Relaxed point defects in MgMoO4 (P2/c)

Each is one defect in a periodic cell, named by the atoms that it adds and removes. Nearby atoms may have rearranged, and its site needn't be the most stable one. Unless it was free, the lattice is the bulk crystal's, which may come from another functional.

One O vacancy (Mg16Mo16O63), relaxed in r2SCAN:
95
Lattice="9.3802 -5.7002 0.0272 -18.7604 0 -0.0543 0.0231 5.7002 -9.7689" pbc="T T T"
O -15.062 5.07 -9.527
O -10.354 5.106 -9.49
O -5.68 5.089 -9.496
O -0.991 5.105 -9.474
O -5.846 2.113 -9.349
O -10.562 2.156 -9.328
O -1.239 2.153 -9.33
O 3.505 2.161 -9.288
Mg -6.892 3.721 -8.665
Mo -9.354 1.099 -8.575
Mo -4.644 1.055 -8.556
Mg -16.403 3.844 -8.583
Mg -11.715 3.866 -8.61
Mg -2.315 3.855 -8.563
Mo -0.005 1.133 -8.537
Mo 4.695 1.078 -8.539
O -3.463 2.148 -7.806
O 1.251 2.131 -7.752
O -12.868 2.153 -7.844
O -8.161 2.219 -7.842
O -8.337 -0.592 -7.634
O -3.657 -0.605 -7.631
O 5.729 -0.605 -7.601
O -10.367 0.621 -7.066
O -5.69 0.614 -7.056
O -0.929 0.585 -6.996
O 3.662 0.596 -7.04
O -10.585 3.566 -6.959
O -15.25 3.547 -6.885
O -1.169 3.535 -6.863
O -5.872 3.555 -6.903
Mg -11.705 1.86 -6.157
Mo -9.361 -1.072 -6.135
Mo -4.68 -1.071 -6.111
Mo 4.709 -1.076 -6.102
Mg 2.355 1.839 -6.066
Mg -7.031 1.877 -6.137
Mg -2.32 1.856 -6.097
Mo -0.101 -1.086 -6.009
O -8.161 -2.14 -5.375
O -3.472 -2.146 -5.372
O 1.244 -2.098 -5.404
O 5.907 -2.149 -5.347
O -13.042 0.618 -5.224
O -8.343 0.627 -5.199
O -3.665 0.621 -5.19
O 1.002 0.605 -5.144
O -10.38 -0.597 -4.634
O -5.692 -0.602 -4.606
O 3.691 -0.602 -4.596
O -1.055 -0.581 -4.5
O -10.562 2.173 -4.452
O -15.257 2.158 -4.443
O -5.88 2.173 -4.441
O -1.194 2.18 -4.4
Mg -11.707 -1.831 -3.691
Mg -7.032 -1.822 -3.668
Mg 2.339 -1.817 -3.675
Mo -14.055 1.074 -3.709
Mo -9.36 1.092 -3.696
Mo -4.689 1.098 -3.683
Mg -2.356 -1.869 -3.646
Mo 0.006 1.109 -3.638
O -8.159 -3.515 -2.938
O -3.478 -3.544 -2.929
O 1.208 -3.514 -2.923
O 5.895 -3.534 -2.907
O -13.05 -0.608 -2.776
O -8.344 -0.574 -2.747
O -3.663 -0.598 -2.744
O 1.024 -0.591 -2.707
O -15.077 0.603 -2.2
O -10.38 0.618 -2.185
O -5.701 0.623 -2.178
O -0.998 0.635 -2.125
O 3.482 -2.158 -1.971
O -10.576 -2.149 -1.982
O -5.879 -2.146 -1.981
O -1.2 -2.148 -1.961
Mg -7.035 -3.869 -1.262
Mo -14.082 -1.089 -1.27
Mg -2.35 -3.874 -1.238
Mg 2.331 -3.86 -1.212
Mg 7.032 -3.846 -1.202
Mo -9.381 -1.056 -1.241
Mo -4.672 -1.07 -1.244
Mo -0.001 -1.076 -1.21
O -12.875 -2.164 -0.527
O -3.489 -2.154 -0.488
O 1.189 -2.166 -0.455
O -8.166 -2.14 -0.489
O -8.353 -5.086 -0.297
O -3.663 -5.115 -0.296
O 5.697 -5.086 -0.28
O 1.049 -5.104 -0.216
